Relaxed structures from a DFT study of CH3CNCH adsorbed on Ir(111)

They can include metastable forms and reference structures, such as a clean host or a free molecule. Learned potentials proposed many of the starting structures, and made any amorphous part.

A slab (C3H4Ir96N), relaxed in rev-vdW-DF2 with the first 64 atoms held:
104
Lattice="10.9144 0 0 -5.4572 9.4522 0 0 0 27.5" pbc="T T F"
Ir 1.364 0.788 6
Ir 4.093 0.788 6
Ir 6.822 0.788 6
Ir 9.55 0.788 6
Ir 0 3.151 6
Ir 2.729 3.151 6
Ir 5.457 3.151 6
Ir 8.186 3.151 6
Ir -1.364 5.514 6
Ir 1.364 5.514 6
Ir 4.093 5.514 6
Ir 6.822 5.514 6
Ir -2.729 7.877 6
Ir 0 7.877 6
Ir 2.729 7.877 6
Ir 5.457 7.877 6
Ir 0 0 8.228
Ir 2.729 0 8.228
Ir 5.457 0 8.228
Ir 8.186 0 8.228
Ir -1.364 2.363 8.228
Ir 1.364 2.363 8.228
Ir 4.093 2.363 8.228
Ir 6.822 2.363 8.228
Ir -2.729 4.726 8.228
Ir 0 4.726 8.228
Ir 2.729 4.726 8.228
Ir 5.457 4.726 8.228
Ir -4.093 7.089 8.228
Ir -1.364 7.089 8.228
Ir 1.364 7.089 8.228
Ir 4.093 7.089 8.228
Ir 0 1.575 10.456
Ir 2.729 1.575 10.456
Ir 5.457 1.575 10.456
Ir 8.186 1.575 10.456
Ir -1.364 3.938 10.456
Ir 1.364 3.938 10.456
Ir 4.093 3.938 10.456
Ir 6.822 3.938 10.456
Ir -2.729 6.301 10.456
Ir 0 6.301 10.456
Ir 2.729 6.301 10.456
Ir 5.457 6.301 10.456
Ir -4.093 8.665 10.456
Ir -1.364 8.665 10.456
Ir 1.364 8.665 10.456
Ir 4.093 8.665 10.456
Ir 1.364 0.788 12.684
Ir 4.093 0.788 12.684
Ir 6.822 0.788 12.684
Ir 9.55 0.788 12.684
Ir 0 3.151 12.684
Ir 2.729 3.151 12.684
Ir 5.457 3.151 12.684
Ir 8.186 3.151 12.684
Ir -1.364 5.514 12.684
Ir 1.364 5.514 12.684
Ir 4.093 5.514 12.684
Ir 6.822 5.514 12.684
Ir -2.729 7.877 12.684
Ir 0 7.877 12.684
Ir 2.729 7.877 12.684
Ir 5.457 7.877 12.684
Ir -1.354 2.362 14.897
Ir 1.376 2.373 14.904
Ir 4.094 2.373 14.901
Ir 6.821 2.362 14.898
Ir 0.015 4.727 14.898
Ir 2.733 4.732 14.933
Ir 5.447 4.722 14.897
Ir 8.187 4.717 14.908
Ir -1.356 7.077 14.901
Ir 1.371 7.081 14.901
Ir 4.09 7.077 14.904
Ir 6.817 7.074 14.899
Ir -5.453 9.445 14.901
Ir -2.726 9.449 14.892
Ir 0.001 9.447 14.905
Ir 2.733 9.443 14.892
Ir 2.743 1.504 17.051
Ir 0.003 1.561 17.084
Ir 5.477 1.559 17.085
Ir 8.199 1.572 17.077
Ir -1.336 3.921 17.079
Ir 6.818 3.924 17.081
Ir -2.719 6.285 17.081
Ir 0.003 6.286 17.08
Ir 5.477 6.284 17.08
Ir -4.081 8.637 17.079
Ir -1.354 8.638 17.08
Ir 1.366 8.679 17.069
Ir 4.116 8.675 17.071
Ir 1.388 3.905 17.195
Ir 4.095 3.905 17.195
Ir 2.733 6.357 17.201
C 2.748 3.869 18.83
C 2.739 6.168 19.215
H 2.749 2.921 19.389
N 2.737 4.959 19.676
H 1.839 7.955 19.974
H 3.604 7.977 19.962
C 2.731 7.331 20.154
H 2.742 6.983 21.196

A slab (C3H4Ir96N), relaxed in rev-vdW-DF2 with the first 64 atoms held:
104
Lattice="10.9144 0 0 -5.4572 9.4522 0 0 0 27.5" pbc="T T F"
Ir 1.364 0.788 6
Ir 4.093 0.788 6
Ir 6.822 0.788 6
Ir 9.55 0.788 6
Ir 0 3.151 6
Ir 2.729 3.151 6
Ir 5.457 3.151 6
Ir 8.186 3.151 6
Ir -1.364 5.514 6
Ir 1.364 5.514 6
Ir 4.093 5.514 6
Ir 6.822 5.514 6
Ir -2.729 7.877 6
Ir 0 7.877 6
Ir 2.729 7.877 6
Ir 5.457 7.877 6
Ir 0 0 8.228
Ir 2.729 0 8.228
Ir 5.457 0 8.228
Ir 8.186 0 8.228
Ir -1.364 2.363 8.228
Ir 1.364 2.363 8.228
Ir 4.093 2.363 8.228
Ir 6.822 2.363 8.228
Ir -2.729 4.726 8.228
Ir 0 4.726 8.228
Ir 2.729 4.726 8.228
Ir 5.457 4.726 8.228
Ir -4.093 7.089 8.228
Ir -1.364 7.089 8.228
Ir 1.364 7.089 8.228
Ir 4.093 7.089 8.228
Ir 0 1.575 10.456
Ir 2.729 1.575 10.456
Ir 5.457 1.575 10.456
Ir 8.186 1.575 10.456
Ir -1.364 3.938 10.456
Ir 1.364 3.938 10.456
Ir 4.093 3.938 10.456
Ir 6.822 3.938 10.456
Ir -2.729 6.301 10.456
Ir 0 6.301 10.456
Ir 2.729 6.301 10.456
Ir 5.457 6.301 10.456
Ir -4.093 8.665 10.456
Ir -1.364 8.665 10.456
Ir 1.364 8.665 10.456
Ir 4.093 8.665 10.456
Ir 1.364 0.788 12.684
Ir 4.093 0.788 12.684
Ir 6.822 0.788 12.684
Ir 9.55 0.788 12.684
Ir 0 3.151 12.684
Ir 2.729 3.151 12.684
Ir 5.457 3.151 12.684
Ir 8.186 3.151 12.684
Ir -1.364 5.514 12.684
Ir 1.364 5.514 12.684
Ir 4.093 5.514 12.684
Ir 6.822 5.514 12.684
Ir -2.729 7.877 12.684
Ir 0 7.877 12.684
Ir 2.729 7.877 12.684
Ir 5.457 7.877 12.684
Ir 0.005 0.003 14.897
Ir -1.352 2.368 14.897
Ir 1.37 2.372 14.91
Ir 4.089 2.364 14.897
Ir 6.825 2.359 14.895
Ir -2.714 4.726 14.897
Ir 0.018 4.731 14.935
Ir 2.712 4.717 14.907
Ir 5.453 4.722 14.901
Ir -4.087 7.086 14.901
Ir -1.353 7.081 14.909
Ir 1.35 7.069 14.912
Ir 4.083 7.077 14.9
Ir -2.727 9.449 14.906
Ir 0.003 9.441 14.896
Ir 2.729 9.443 14.899
Ir -0.001 1.553 17.074
Ir 2.748 1.556 17.079
Ir 5.468 1.57 17.078
Ir 8.191 1.564 17.082
Ir -1.395 3.916 17.073
Ir 4.114 3.929 17.081
Ir 6.828 3.926 17.077
Ir -2.741 6.292 17.077
Ir 2.76 6.307 17.07
Ir 5.465 6.295 17.079
Ir -4.09 8.657 17.082
Ir -1.358 8.669 17.075
Ir 1.377 8.669 17.074
Ir 4.106 8.653 17.08
Ir 1.384 3.921 17.244
Ir -0.004 6.312 17.279
C 1.13 4.056 19.182
C 0.083 6.132 19.245
H -0.418 8.18 19.74
H 1.446 3.202 19.8
N 0.612 5.066 19.855
C -0.485 7.169 20.165
H -1.56 6.949 20.306
H 0.006 7.118 21.148

A slab (C3H4Ir96N), relaxed in rev-vdW-DF2 with the first 64 atoms held:
104
Lattice="10.9144 0 0 -5.4572 9.4522 0 0 0 27.5" pbc="T T F"
Ir 1.364 0.788 6
Ir 4.093 0.788 6
Ir 6.822 0.788 6
Ir 9.55 0.788 6
Ir 0 3.151 6
Ir 2.729 3.151 6
Ir 5.457 3.151 6
Ir 8.186 3.151 6
Ir -1.364 5.514 6
Ir 1.364 5.514 6
Ir 4.093 5.514 6
Ir 6.822 5.514 6
Ir -2.729 7.877 6
Ir 0 7.877 6
Ir 2.729 7.877 6
Ir 5.457 7.877 6
Ir 0 0 8.228
Ir 2.729 0 8.228
Ir 5.457 0 8.228
Ir 8.186 0 8.228
Ir -1.364 2.363 8.228
Ir 1.364 2.363 8.228
Ir 4.093 2.363 8.228
Ir 6.822 2.363 8.228
Ir -2.729 4.726 8.228
Ir 0 4.726 8.228
Ir 2.729 4.726 8.228
Ir 5.457 4.726 8.228
Ir -4.093 7.089 8.228
Ir -1.364 7.089 8.228
Ir 1.364 7.089 8.228
Ir 4.093 7.089 8.228
Ir 0 1.575 10.456
Ir 2.729 1.575 10.456
Ir 5.457 1.575 10.456
Ir 8.186 1.575 10.456
Ir -1.364 3.938 10.456
Ir 1.364 3.938 10.456
Ir 4.093 3.938 10.456
Ir 6.822 3.938 10.456
Ir -2.729 6.301 10.456
Ir 0 6.301 10.456
Ir 2.729 6.301 10.456
Ir 5.457 6.301 10.456
Ir -4.093 8.665 10.456
Ir -1.364 8.665 10.456
Ir 1.364 8.665 10.456
Ir 4.093 8.665 10.456
Ir 1.364 0.788 12.684
Ir 4.093 0.788 12.684
Ir 6.822 0.788 12.684
Ir 9.55 0.788 12.684
Ir 0 3.151 12.684
Ir 2.729 3.151 12.684
Ir 5.457 3.151 12.684
Ir 8.186 3.151 12.684
Ir -1.364 5.514 12.684
Ir 1.364 5.514 12.684
Ir 4.093 5.514 12.684
Ir 6.822 5.514 12.684
Ir -2.729 7.877 12.684
Ir 0 7.877 12.684
Ir 2.729 7.877 12.684
Ir 5.457 7.877 12.684
Ir 2.726 0 14.906
Ir 5.451 0.007 14.89
Ir -1.363 2.366 14.895
Ir 1.371 2.37 14.893
Ir 4.1 2.379 14.906
Ir 6.821 2.378 14.909
Ir -2.73 4.733 14.903
Ir 0.001 4.731 14.902
Ir 2.745 4.728 14.905
Ir 5.465 4.727 14.894
Ir -4.085 7.079 14.9
Ir -1.379 7.085 14.903
Ir 1.362 7.088 14.897
Ir 4.123 7.074 14.939
Ir 5.458 9.445 14.894
Ir 2.725 9.451 14.896
Ir 0.01 1.575 17.077
Ir 2.738 1.586 17.08
Ir 5.456 1.55 17.075
Ir 8.192 1.56 17.074
Ir -1.317 3.92 17.084
Ir 1.363 3.935 17.085
Ir 6.888 3.856 17.122
Ir -0.019 6.31 17.081
Ir 2.668 6.334 17.071
Ir -4.098 8.711 17.074
Ir -1.367 8.667 17.074
Ir 1.354 8.669 17.078
Ir 4.082 8.694 17.083
Ir 4.072 3.912 17.209
Ir -2.685 6.303 17.213
Ir 5.37 6.358 17.287
N 6.254 4.935 18.692
C 4.817 4.916 18.801
C 6.964 6.163 18.764
H 6.886 6.759 19.681
H 3.13 5.456 20.002
C 4.195 5.224 20.125
H 4.697 6.069 20.625
H 4.284 4.333 20.77

A slab (C3H4Ir96N), relaxed in rev-vdW-DF2 with the first 64 atoms held:
104
Lattice="10.9144 0 0 -5.4572 9.4522 0 0 0 27.5" pbc="T T F"
Ir 1.364 0.788 6
Ir 4.093 0.788 6
Ir 6.822 0.788 6
Ir 9.55 0.788 6
Ir 0 3.151 6
Ir 2.729 3.151 6
Ir 5.457 3.151 6
Ir 8.186 3.151 6
Ir -1.364 5.514 6
Ir 1.364 5.514 6
Ir 4.093 5.514 6
Ir 6.822 5.514 6
Ir -2.729 7.877 6
Ir 0 7.877 6
Ir 2.729 7.877 6
Ir 5.457 7.877 6
Ir 0 0 8.228
Ir 2.729 0 8.228
Ir 5.457 0 8.228
Ir 8.186 0 8.228
Ir -1.364 2.363 8.228
Ir 1.364 2.363 8.228
Ir 4.093 2.363 8.228
Ir 6.822 2.363 8.228
Ir -2.729 4.726 8.228
Ir 0 4.726 8.228
Ir 2.729 4.726 8.228
Ir 5.457 4.726 8.228
Ir -4.093 7.089 8.228
Ir -1.364 7.089 8.228
Ir 1.364 7.089 8.228
Ir 4.093 7.089 8.228
Ir 0 1.575 10.456
Ir 2.729 1.575 10.456
Ir 5.457 1.575 10.456
Ir 8.186 1.575 10.456
Ir -1.364 3.938 10.456
Ir 1.364 3.938 10.456
Ir 4.093 3.938 10.456
Ir 6.822 3.938 10.456
Ir -2.729 6.301 10.456
Ir 0 6.301 10.456
Ir 2.729 6.301 10.456
Ir 5.457 6.301 10.456
Ir -4.093 8.665 10.456
Ir -1.364 8.665 10.456
Ir 1.364 8.665 10.456
Ir 4.093 8.665 10.456
Ir 1.364 0.788 12.684
Ir 4.093 0.788 12.684
Ir 6.822 0.788 12.684
Ir 9.55 0.788 12.684
Ir 0 3.151 12.684
Ir 2.729 3.151 12.684
Ir 5.457 3.151 12.684
Ir 8.186 3.151 12.684
Ir -1.364 5.514 12.684
Ir 1.364 5.514 12.684
Ir 4.093 5.514 12.684
Ir 6.822 5.514 12.684
Ir -2.729 7.877 12.684
Ir 0 7.877 12.684
Ir 2.729 7.877 12.684
Ir 5.457 7.877 12.684
Ir -1.359 2.354 14.893
Ir 1.369 2.357 14.901
Ir 4.096 2.367 14.904
Ir 6.823 2.359 14.904
Ir -2.728 4.726 14.895
Ir 0.009 4.726 14.895
Ir 2.739 4.736 14.904
Ir 5.46 4.736 14.9
Ir -1.362 7.08 14.908
Ir 1.381 7.089 14.899
Ir 4.097 7.093 14.934
Ir 6.811 7.083 14.898
Ir -2.732 9.438 14.897
Ir 0.009 9.44 14.9
Ir 2.734 9.445 14.899
Ir 5.456 9.442 14.901
Ir 2.736 1.541 17.078
Ir 5.474 1.54 17.078
Ir 0.022 1.584 17.073
Ir 8.19 1.588 17.07
Ir -1.351 3.934 17.076
Ir 1.36 3.924 17.081
Ir 4.108 3.867 17.064
Ir 6.85 3.922 17.081
Ir -2.729 6.286 17.082
Ir 0.027 6.283 17.079
Ir -4.072 8.643 17.078
Ir -1.354 8.648 17.081
Ir 1.369 8.643 17.079
Ir 2.758 6.269 17.202
Ir 5.456 6.269 17.2
Ir 4.099 8.716 17.188
C 4.116 6.186 18.871
H 4.119 3.971 19.168
C 4.109 8.5 19.169
C 4.118 4.941 19.735
N 4.11 7.318 19.681
H 4.109 9.363 19.847
H 3.22 4.92 20.373
H 5.02 4.924 20.368

A slab (C3H4Ir96N), relaxed in rev-vdW-DF2 with the first 64 atoms held:
104
Lattice="10.9144 0 0 -5.4572 9.4522 0 0 0 27.5" pbc="T T F"
Ir 1.364 0.788 6
Ir 4.093 0.788 6
Ir 6.822 0.788 6
Ir 9.55 0.788 6
Ir 0 3.151 6
Ir 2.729 3.151 6
Ir 5.457 3.151 6
Ir 8.186 3.151 6
Ir -1.364 5.514 6
Ir 1.364 5.514 6
Ir 4.093 5.514 6
Ir 6.822 5.514 6
Ir -2.729 7.877 6
Ir 0 7.877 6
Ir 2.729 7.877 6
Ir 5.457 7.877 6
Ir 0 0 8.228
Ir 2.729 0 8.228
Ir 5.457 0 8.228
Ir 8.186 0 8.228
Ir -1.364 2.363 8.228
Ir 1.364 2.363 8.228
Ir 4.093 2.363 8.228
Ir 6.822 2.363 8.228
Ir -2.729 4.726 8.228
Ir 0 4.726 8.228
Ir 2.729 4.726 8.228
Ir 5.457 4.726 8.228
Ir -4.093 7.089 8.228
Ir -1.364 7.089 8.228
Ir 1.364 7.089 8.228
Ir 4.093 7.089 8.228
Ir 0 1.575 10.456
Ir 2.729 1.575 10.456
Ir 5.457 1.575 10.456
Ir 8.186 1.575 10.456
Ir -1.364 3.938 10.456
Ir 1.364 3.938 10.456
Ir 4.093 3.938 10.456
Ir 6.822 3.938 10.456
Ir -2.729 6.301 10.456
Ir 0 6.301 10.456
Ir 2.729 6.301 10.456
Ir 5.457 6.301 10.456
Ir -4.093 8.665 10.456
Ir -1.364 8.665 10.456
Ir 1.364 8.665 10.456
Ir 4.093 8.665 10.456
Ir 1.364 0.788 12.684
Ir 4.093 0.788 12.684
Ir 6.822 0.788 12.684
Ir 9.55 0.788 12.684
Ir 0 3.151 12.684
Ir 2.729 3.151 12.684
Ir 5.457 3.151 12.684
Ir 8.186 3.151 12.684
Ir -1.364 5.514 12.684
Ir 1.364 5.514 12.684
Ir 4.093 5.514 12.684
Ir 6.822 5.514 12.684
Ir -2.729 7.877 12.684
Ir 0 7.877 12.684
Ir 2.729 7.877 12.684
Ir 5.457 7.877 12.684
Ir -1.348 2.371 14.914
Ir 1.377 2.394 14.944
Ir 4.095 2.357 14.892
Ir 6.835 2.357 14.892
Ir -2.715 4.72 14.902
Ir 0.005 4.726 14.89
Ir 2.731 4.728 14.894
Ir 5.459 4.72 14.903
Ir -1.351 7.072 14.911
Ir 1.374 7.071 14.905
Ir 4.087 7.069 14.907
Ir 6.827 7.077 14.893
Ir -2.729 9.446 14.897
Ir 0.008 9.442 14.895
Ir 2.736 9.443 14.899
Ir 5.455 9.448 14.896
Ir 0.013 1.5 17.075
Ir 2.765 1.533 17.086
Ir 5.475 1.554 17.08
Ir 8.195 1.551 17.082
Ir 4.157 3.887 17.072
Ir 6.846 3.915 17.081
Ir -2.749 6.297 17.075
Ir 5.468 6.285 17.078
Ir -0.039 6.371 17.123
Ir -4.09 8.641 17.075
Ir 4.094 8.627 17.081
Ir -1.36 8.659 17.074
Ir 1.383 8.684 17.084
Ir -1.394 3.915 17.208
Ir 2.763 6.303 17.218
Ir 1.404 3.827 17.284
N 0.593 5.296 18.698
C -0.126 4.058 18.762
C 2.018 5.309 18.805
H -0.081 3.483 19.694
H 3.712 4.706 19.967
C 2.654 4.955 20.111
H 2.143 4.11 20.6
H 2.596 5.833 20.777
